Relaxed point defects in TaAlSr2O6 (Fm-3m)

Each is one defect in a periodic cell, named by the atoms that it adds and removes. Nearby atoms may have rearranged, and its site needn't be the most stable one. Unless it was free, the lattice is the bulk crystal's, which may come from another functional.

One interstitial F atom (Al6FO36Sr12Ta6, charge +1), loosely relaxed in r2SCAN:
61
Lattice="7.7873 3.8937 -3.8937 3.8937 -7.7873 -3.8937 -3.8937 -3.8937 -7.7873" pbc="T T T"
Sr 5.934 -6.04 -13.63
O 5.921 -7.837 -11.76
Ta 3.939 -7.798 -11.708
O 7.797 -5.898 -11.726
O 3.955 -5.824 -11.697
O 3.925 -1.997 -11.675
O 1.971 -7.792 -11.62
Al 3.905 -3.916 -11.593
O 5.809 -3.897 -11.604
O -0.087 -7.82 -9.853
Sr 1.953 -9.722 -9.81
Sr 1.982 -5.857 -9.752
Sr 5.879 -5.851 -9.755
O 3.846 -3.924 -9.764
O 7.886 -3.889 -9.761
Sr 1.974 -1.981 -9.765
Sr 5.837 -2.001 -9.795
O 4.003 -7.807 -9.731
O 0.1 -3.89 -9.733
O 3.966 -0.011 -9.745
Ta -0.02 -7.807 -7.864
O 1.993 -7.828 -7.915
O 0.036 -5.817 -7.857
O -1.884 -3.882 -7.887
O 5.925 -3.915 -7.916
Al 3.925 -7.815 -7.839
O 3.911 -5.902 -7.808
O 7.836 -5.822 -7.844
Al 0.046 -3.895 -7.833
Ta 3.936 -3.919 -7.789
Al 7.819 -3.905 -7.843
O 9.728 -3.913 -7.789
O 0.037 -1.996 -7.813
O 7.823 -1.971 -7.83
O 3.948 -1.932 -7.819
Al 3.921 -0.027 -7.829
O 5.81 -0.003 -7.822
O 1.955 -3.902 -7.714
O 8.868 -0.014 -6.299
Sr 1.979 -5.943 -5.951
O 3.865 -7.84 -5.927
Sr 5.897 -5.857 -5.899
O -0.058 -3.929 -5.938
O 7.771 -3.91 -5.911
Sr 5.867 -2.003 -5.874
Sr 1.993 -1.892 -5.931
O 3.906 -0.022 -5.92
Sr 5.817 1.991 -5.891
O 4.123 -3.911 -5.842
O 7.531 0.005 -5.705
F 2.111 -3.919 -4.442
Ta -0.083 -3.909 -4.04
Al 4.025 -3.913 -3.954
O 0.053 -1.957 -3.959
O 3.898 -5.809 -3.949
O 3.885 -2.018 -3.937
O 1.952 0 -3.879
Ta 3.938 -0.013 -3.945
O 5.901 -0.045 -3.927
Sr 2.057 -1.781 -1.954
Ta 0.032 -0.024 -0.049

One interstitial F atom (Al13FO78Sr26Ta13, charge -1), relaxed in r2SCAN:
131
Lattice="11.681 0 -3.8937 3.8937 -11.681 0 0 3.8937 -11.681" pbc="T T T"
O 11.661 -7.792 -13.665
O 11.675 -0.006 -13.668
Sr 9.735 -5.843 -13.634
Sr 13.629 -5.843 -13.605
O 11.664 -3.9 -13.595
Sr 9.738 -1.942 -13.628
O 7.785 0.014 -13.588
Sr 9.723 1.943 -13.613
O 5.863 -7.775 -11.728
Al 7.778 -7.778 -11.682
O 9.687 -7.785 -11.661
Ta 11.682 -7.792 -11.679
O 13.646 -7.774 -11.686
O 7.772 -5.869 -11.73
O 3.869 -5.806 -11.697
O 11.682 -5.803 -11.693
Al 3.872 -3.882 -11.696
O 5.795 -3.891 -11.719
Ta 7.801 -3.884 -11.69
O 9.772 -3.884 -11.683
Al 11.692 -3.89 -11.683
O 13.592 -3.878 -11.691
O 3.887 -1.978 -11.699
O 11.684 -1.991 -11.688
O 7.747 -1.916 -11.681
O 9.668 -0.092 -11.68
O 1.911 -0.007 -11.684
Ta 3.893 0.006 -11.674
O 5.871 0.005 -11.688
Al 7.777 -0.004 -11.676
Ta 11.657 0.002 -11.68
O 7.795 1.907 -11.684
O 11.453 1.936 -11.676
O 3.885 1.993 -11.652
Sr 5.779 -5.782 -9.968
O 7.711 -7.711 -9.77
Sr 13.628 -5.837 -9.753
O 3.899 -3.888 -9.785
O 11.695 -3.896 -9.776
O 7.778 0.002 -9.772
O 3.904 -7.788 -9.704
O 11.679 -7.787 -9.698
Sr 9.762 -5.865 -9.743
O 7.78 -3.917 -9.708
Sr 1.952 -1.955 -9.708
Sr 5.838 -1.948 -9.709
Sr 9.744 -1.941 -9.73
O 3.891 -0.013 -9.697
O 11.684 -0.011 -9.696
Sr 1.965 1.918 -9.741
Sr 9.708 1.933 -9.737
Sr 5.804 1.985 -9.668
O 11.724 -9.714 -7.782
O 5.756 -8.385 -7.787
O 9.755 -7.909 -7.786
Al 3.925 -7.841 -7.788
Al 11.638 -7.795 -7.788
O 13.575 -7.771 -7.798
Ta 7.687 -7.693 -7.788
F 6.234 -6.236 -7.784
O 3.803 -5.878 -7.795
O 11.645 -5.865 -7.787
O 8.383 -5.763 -7.785
Ta 3.92 -3.914 -7.788
Al 7.844 -3.93 -7.788
Ta 11.685 -3.877 -7.792
O 5.879 -3.801 -7.793
O 9.752 -3.684 -7.787
O 7.79 -1.985 -7.792
O 3.85 -1.904 -7.781
O 11.784 -1.893 -7.782
O 1.961 0.048 -7.791
Al 3.893 0.032 -7.786
O 5.813 -0.04 -7.784
Ta 7.789 -0.017 -7.789
O 9.781 -0.037 -7.797
Al 11.688 -0.008 -7.79
O 4.01 1.922 -7.794
Sr 9.695 -9.695 -5.911
O 3.901 -7.775 -5.871
O 11.691 -7.785 -5.877
O 7.779 -3.906 -5.871
Sr 1.956 -1.954 -5.863
Sr 5.84 -1.946 -5.867
Sr 9.737 -1.945 -5.859
O 3.886 0.004 -5.877
O 11.656 -0.001 -5.879
Sr 5.859 -9.761 -5.831
Sr 13.607 -9.744 -5.841
O 7.71 -7.72 -5.804
Sr 9.765 -5.862 -5.832
Sr 13.616 -5.831 -5.845
O 3.902 -3.9 -5.795
O 11.693 -3.898 -5.801
O 7.795 -0.003 -5.803
Sr 5.779 -5.783 -5.603
O 3.871 -9.774 -3.892
O 11.68 -9.77 -3.893
O 7.793 -9.684 -3.9
Ta 3.862 -7.801 -3.889
Al 7.778 -7.775 -3.894
O 9.69 -7.778 -3.918
Ta 11.675 -7.792 -3.894
O 13.655 -7.783 -3.886
O 7.77 -5.862 -3.861
O 3.886 -5.801 -3.86
O 11.687 -5.807 -3.882
O 1.996 -3.906 -3.89
Al 3.879 -3.876 -3.878
O 5.799 -3.873 -3.869
Ta 7.801 -3.877 -3.887
O 9.772 -3.89 -3.89
Al 11.686 -3.9 -3.893
O 3.883 -1.974 -3.902
O 11.675 -1.988 -3.903
O 7.786 -1.904 -3.896
O 1.92 0.034 -3.87
Ta 3.901 0.006 -3.898
O 5.877 0.002 -3.898
Al 7.777 0.005 -3.897
O 9.687 -0.003 -3.884
Ta 11.663 -0.018 -3.901
O 5.858 -7.78 -3.846
Sr 5.837 -9.73 -1.975
O 7.808 -7.775 -1.989
O 3.89 -3.862 -1.975
Sr 1.947 -1.942 -1.955
O 3.853 -7.795 -1.911
Sr 5.833 -5.839 -1.919
Sr 5.837 -1.941 -1.937
O 3.91 -0.011 -1.914

One interstitial F atom (Al13FO78Sr26Ta13, atomic moments summing to 0.9 μB), relaxed in r2SCAN:
131
Lattice="11.681 0 -3.8937 3.8937 -11.681 0 0 3.8937 -11.681" pbc="T T T"
Ta 15.56 -7.78 -15.557
O 11.662 -7.797 -13.661
Sr 9.722 -5.841 -13.619
Sr 13.625 -5.828 -13.618
O 11.708 -3.893 -13.574
Sr 9.723 -1.949 -13.606
O 7.736 0.002 -13.565
O 11.685 -0.003 -13.643
Sr 9.718 1.948 -13.615
O 5.872 -7.767 -11.668
Al 7.79 -7.775 -11.672
O 9.692 -7.782 -11.672
Ta 11.666 -7.796 -11.685
O 13.656 -7.796 -11.688
O 7.786 -5.875 -11.678
O 3.896 -5.802 -11.674
O 11.686 -5.808 -11.68
Al 3.897 -3.905 -11.668
O 5.801 -3.891 -11.668
Ta 7.787 -3.892 -11.678
O 9.767 -3.894 -11.717
Al 11.681 -3.892 -11.654
O 3.873 -1.99 -11.686
O 11.679 -1.979 -11.666
O 7.782 -1.911 -11.679
Ta 3.851 0.001 -11.71
O 5.852 -0.005 -11.663
Al 7.764 -0.002 -11.677
O 9.688 0.006 -11.676
Ta 11.667 0.011 -11.682
O 7.771 1.909 -11.674
O 3.885 1.992 -11.689
O 11.677 1.989 -11.684
O 13.608 -3.891 -11.613
O 1.888 0.006 -11.623
O 7.785 -7.787 -9.769
Sr 13.61 -5.917 -9.8
O 3.875 -3.893 -9.772
O 11.611 -3.899 -9.758
O 7.779 0 -9.77
O 3.889 -7.778 -9.691
O 11.686 -7.788 -9.7
Sr 5.842 -5.832 -9.735
Sr 9.738 -5.83 -9.733
O 7.812 -3.893 -9.711
Sr 9.732 -1.953 -9.735
Sr 1.949 -1.942 -9.729
Sr 5.823 -1.937 -9.75
O 3.896 0.003 -9.705
O 11.682 0.014 -9.694
Sr 1.945 1.935 -9.736
Sr 5.82 1.93 -9.749
Sr 9.725 1.939 -9.734
O 5.9 -3.896 -7.875
O 11.679 -9.696 -7.796
Al 3.893 -7.787 -7.793
O 5.804 -7.786 -7.785
Ta 7.786 -7.791 -7.793
O 9.771 -7.784 -7.787
Al 11.677 -7.787 -7.787
O 13.59 -7.805 -7.782
O 3.888 -5.878 -7.789
O 11.698 -5.872 -7.795
O 7.789 -5.807 -7.782
Ta 3.915 -3.891 -7.781
Al 7.784 -3.891 -7.795
O 9.673 -3.886 -7.824
Ta 11.62 -3.893 -7.763
O 7.781 -1.976 -7.78
O 3.895 -1.905 -7.795
O 11.709 -1.915 -7.807
O 1.98 0.008 -7.787
Al 3.894 0.004 -7.803
O 5.802 0.006 -7.784
Ta 7.78 0.006 -7.795
O 9.77 -0.007 -7.787
Al 11.681 0.002 -7.788
O 3.895 1.911 -7.794
O 13.019 -3.895 -6.417
O 3.883 -7.79 -5.883
O 11.672 -7.806 -5.865
Sr 5.862 -5.841 -5.854
O 7.79 -3.893 -5.864
Sr 1.931 -1.868 -5.905
Sr 5.863 -1.943 -5.854
O 3.888 0.004 -5.882
O 11.673 0.01 -5.87
Sr 5.839 -9.729 -5.848
Sr 9.737 -9.734 -5.844
Sr 13.622 -9.747 -5.838
O 7.789 -7.801 -5.805
Sr 13.661 -6.029 -5.779
Sr 9.693 -5.887 -5.829
O 4.131 -3.888 -5.84
Sr 9.689 -1.897 -5.834
O 7.784 0.02 -5.804
O 11.152 -3.89 -5.698
F 2.13 -3.898 -4.562
O 3.886 -9.764 -3.898
O 11.646 -9.777 -3.872
O 7.796 -9.699 -3.899
Ta 3.894 -7.787 -3.905
O 5.869 -7.784 -3.91
Al 7.779 -7.787 -3.89
O 9.69 -7.782 -3.869
Ta 11.668 -7.796 -3.869
O 13.658 -7.825 -3.891
O 7.774 -5.88 -3.894
O 3.858 -5.787 -3.904
O 11.685 -5.815 -3.878
Al 3.991 -3.892 -3.93
Ta 7.799 -3.894 -3.872
Al 11.643 -3.894 -3.863
O 3.839 -1.998 -3.903
O 11.67 -1.973 -3.871
O 7.798 -1.907 -3.897
O 1.911 0.033 -3.888
Ta 3.895 0.002 -3.905
O 5.867 -0.03 -3.903
Al 7.776 0 -3.888
O 9.687 0.022 -3.883
O 5.824 -3.882 -3.848
O 9.736 -3.904 -3.712
O 7.761 -7.791 -1.987
O 3.908 -3.894 -2.006
Sr 5.835 -9.713 -1.943
O 3.91 -7.799 -1.914
Sr 5.838 -5.83 -1.933
Sr 5.832 -1.963 -1.939
Sr 1.982 -1.76 -1.888
O 3.906 0.017 -1.913
